Relaxed structures from a DFT study of these cases:
- an O vacancy with added 2 F near the interface of amorphous HfO2 on amorphous In2O3
- an O vacancy near the interface of amorphous HfO2 on amorphous In2O3

They can include metastable forms and reference structures, such as a clean host or a free molecule. Learned potentials proposed many of the starting structures, and made any amorphous part.

A periodic cell (F2Hf40In52O157), relaxed in HSE06:
251
Lattice="11 0 0 0 11 0 0 0 26.2338" pbc="T T T"
O 10.893 9.51 0.063
Hf 5.486 5.574 0.307
O 9.512 7.201 0.335
Hf 7.71 8.16 0.259
O 5.816 9.498 0.278
O 10.97 4.546 0.421
In 9.836 0.245 0.61
O 1.077 0.856 0.566
O 3.796 6.519 0.57
O 7.75 0.855 0.722
In 1.74 5.702 0.693
O 2.709 3.688 1
O 2.777 9.708 1.145
In 5.744 0.381 1.381
In 0.767 2.895 1.405
In 4.307 8.343 1.439
O 3.793 1.302 1.599
O 6.438 7.223 1.653
O 8.646 9.353 1.723
O 9.921 1.959 1.886
In 7.966 2.863 2.012
In 10.692 8.368 1.958
O 5.546 4.675 2.081
O 1.451 7.274 2.144
In 2.133 0.175 2.47
O 6.123 2.07 2.601
In 4.205 3.115 2.672
O 1.012 4.771 2.878
O 8.276 4.716 3.001
O 0.214 10.203 3.123
O 5.653 10.228 3.214
O 1.367 1.965 3.287
In 6.557 5.929 3.419
O 4.196 7.595 3.407
In 7.47 9.206 3.378
In 10.16 5.339 3.602
In 2.355 6.486 3.817
O 10.007 7.434 3.759
In 10.3 1.418 3.909
O 8.269 1.993 4.058
O 3.483 4.541 4.162
In 6.347 0.978 4.519
O 7.178 7.564 4.488
O 2.687 10.573 4.499
O 4.357 2.043 4.608
In 1.576 3.623 4.643
O 10.439 3.42 4.735
In 4.219 9.074 4.881
O 7.889 10.453 4.961
In 0.818 9.621 5.092
O 2.237 8.062 5.332
O 6.411 5.022 5.386
In 8.32 3.562 5.479
O 1.262 5.592 5.557
O 10.697 0.47 5.695
O 9.228 5.466 5.662
In 8.961 7.494 5.654
In 4.795 3.748 5.778
In 3.222 0.903 6.09
O 5.117 10.723 6.113
O 6.698 2.405 6.157
O 1.825 2.552 6.414
O 10.357 8.879 6.468
O 4.657 7.937 6.636
In 9.003 10.535 6.666
In 10.746 4.909 7.001
In 2.609 6.707 6.989
In 6.029 6.334 7.114
O 4.177 5.222 7.208
O 7.599 7.847 7.197
O 4.235 2.358 7.407
O 9.642 3.07 7.405
In 0.343 1.54 7.512
O 1.911 10.884 7.515
In 6.016 1.337 7.763
In 5.782 9.315 7.844
O 1.556 4.968 8.109
O 7.423 10.755 8.055
O 10.044 6.407 8.309
O 10.151 0.045 8.399
In 2.946 3.553 8.494
O 1.642 7.632 8.542
O 7.278 5.135 8.59
In 0.324 9.196 8.601
O 4.73 10.923 8.891
In 8.249 7.124 9.124
O 5.959 7.639 9.1
O 1.53 2.081 9.326
In 8.695 3.429 9.321
In 2.687 0.24 9.504
O 6.65 2.369 9.488
In 0.665 6.002 9.678
O 9.525 8.819 9.738
O 10.444 4.26 9.956
In 8.652 10.754 10.029
O 4.064 4.06 10.131
In 6.043 4.441 10.134
O 1.399 9.896 10.354
O 9.287 1.741 10.609
In 5.651 0.806 10.689
O 6.674 9.999 10.777
In 0.398 2.787 11.049
In 5.598 7.956 11.11
O 3.692 1.006 11.198
O 7.891 7.239 11.248
O 7.775 4.222 11.333
O 3.485 7.392 11.253
O 1.632 4.723 11.396
O 0.35 7.109 11.381
O 5.654 5.862 11.648
In 3.591 5.346 11.798
In 9.625 8.233 11.884
In 1.889 8.549 11.876
O 8.912 10.238 12.159
O 6.614 1.257 12.44
In 8.28 2.537 12.418
O 1.231 1.8 12.764
O 10.216 3.562 12.764
In 0.156 5.426 12.792
In 7.527 5.815 12.803
In 3.292 2.057 12.896
O 5.743 8.682 13.067
In 7.007 10.306 13.121
O 4.35 3.773 13.151
O 0.172 9.031 13.232
O 9.512 6.632 13.451
O 3.103 9.159 13.472
In 10.097 10.668 13.839
O 9.284 1.548 14.009
F 3.688 6.207 13.976
F 1.242 6.847 14.075
O 7.221 3.468 14.216
O 1.301 4.279 14.252
Hf 0.188 2.634 14.469
O 6.279 6.014 14.504
O 3.73 0.947 14.573
Hf 4.472 8.15 14.634
O 8.831 9.208 14.73
In 2.19 10.423 14.758
Hf 5.368 4.159 14.89
O 6.944 0.269 15.1
O 0.52 0.555 15.137
Hf 10.402 7.746 15.255
Hf 8.004 2.166 15.643
O 9.707 3.519 15.585
Hf 2.147 5.537 15.643
O 6.139 8.494 15.643
O 1.107 8.821 15.745
O 3.472 3.929 15.851
O 8.726 6.471 16.038
O 3.808 9.733 16.047
O 0.108 5.969 16.105
Hf 4.968 0.583 16.199
O 5.906 2.519 16.246
O 3.32 7.182 16.196
O 1.012 2.521 16.521
Hf 6.873 6.826 16.503
Hf 8.066 9.923 16.525
O 9.214 0.672 16.571
O 5.654 5.188 16.743
Hf 9.565 4.877 17.037
O 9.856 8.838 17.005
Hf 2.336 8.599 17.332
Hf 0.162 0.912 17.396
O 8.117 3.284 17.401
O 6.317 10.789 17.497
O 3.659 1.115 17.604
O 2.022 5.08 17.572
Hf 2.666 3.131 17.673
O 7.402 8.366 17.737
O 1.394 10.4 17.932
Hf 6.374 3.961 18.099
O 7.57 5.671 18.305
O 0.885 7.529 18.256
O 4.488 3.385 18.581
O 10.668 4.518 18.706
O 8.574 10.239 18.844
O 1.518 1.716 18.919
O 10.088 1.592 19.013
Hf 10.197 8.62 19.013
Hf 6.59 9.69 19.148
O 3.23 9.064 19.169
Hf 2.945 0.161 19.401
Hf 1.292 5.831 19.404
O 5.818 7.907 19.57
O 2.174 3.869 19.699
O 3.224 6.245 19.741
O 9.062 7.283 19.905
O 4.979 10.767 19.919
Hf 0.229 2.994 20.097
O 6.164 4.48 20.148
Hf 7.159 6.436 20.238
Hf 8.978 0.581 20.422
O 10.575 10.024 20.397
Hf 4.116 3.693 20.542
O 7.231 1.821 20.585
Hf 4.036 7.713 20.614
O 0.464 7.544 20.671
O 3.677 1.716 20.809
O 7.216 10.272 21.069
O 0.303 4.96 21.166
O 2.011 10.733 21.228
O 9.617 2.486 21.321
O 8.453 5.174 21.318
Hf 5.657 0.796 21.542
O 5.474 6.639 21.6
Hf 7.463 3.514 21.838
Hf 9.91 6.58 21.879
Hf 0.883 9.154 21.866
O 1.104 2.495 21.98
O 3.223 4.71 22.02
O 7.83 7.606 22.041
O 2.776 8.089 22.143
O 5.399 2.857 22.161
O 9.293 0.155 22.39
O 10.02 8.554 22.718
O 4.292 10.952 22.745
Hf 2.517 1.102 22.802
Hf 8.05 9.576 22.918
Hf 1.339 4.465 23.007
O 6.488 4.78 23.236
O 0.669 6.473 23.195
Hf 10.265 1.787 23.252
Hf 6.507 6.803 23.418
O 6.801 0.313 23.536
O 8.242 2.764 23.498
Hf 4.457 4.404 23.643
O 6.16 8.838 23.649
O 0.84 0.548 23.728
O 3.028 2.822 23.838
O 9.244 6.277 23.947
O 1.154 9.006 23.934
O 10.783 3.648 23.992
O 4.603 6.421 24.109
Hf 2.619 7.292 24.104
O 2.513 5.218 24.492
Hf 5.033 10.311 24.551
Hf 10.461 7.873 24.759
O 8.569 9.024 24.844
O 3.15 0.453 24.872
O 9.409 1.119 25.005
O 3.521 8.932 24.965
Hf 7.474 1.75 25.087
In 9.428 4.689 25.299
O 4.981 3.906 25.545
O 6.906 6.57 25.461
O 5.506 1.143 25.581
Hf 1.802 10.134 25.595
O 1.235 7.282 25.651
In 3.571 2.26 25.887
O 7.909 3.541 26.169
